Relaxed crystal structures

PdGeS (Pmn21), relaxed in r2SCAN+rVV10:
{"group": "Pmn2_1", "cell": {"a": 3.641, "b": 4.905, "c": 5.886}, "sites": [["Pd", "2a", 0, 0.7486, 0], ["Ge", "2a", 0, 0.9431, 0.3827], ["S", "2a", 0, 0.5682, 0.6177]]}

PdGeS (Cc), relaxed in r2SCAN+rVV10:
{"group": "Cc", "cell": {"a": 6.953, "b": 6.121, "c": 6.044, "beta": 121.98}, "sites": [["Pd", "4a", 0.25, 0.7413, 0], ["Ge", "4a", 0.1949, 0.1049, 0.828], ["S", "4a", 0.2993, 0.3731, 0.1553]]}

PdGeSe (F-43m), relaxed in r2SCAN+rVV10:
{"group": "F-43m", "cell": {"a": 6.144}, "sites": [["Pd", "4c", 0.25, 0.25, 0.25], ["Ge", "4a", 0, 0, 0], ["Se", "4b", 0.5, 0.5, 0.5]]}

Ru2Ge (Pnma), relaxed in r2SCAN+rVV10:
{"group": "Pnma", "cell": {"a": 5.329, "b": 4.092, "c": 7.499}, "sites": [["Ru", "4c", 0.8338, 0.25, 0.0645], ["Ru", "4c", 0.9861, 0.25, 0.7163], ["Ge", "4c", 0.3026, 0.25, 0.098]]}
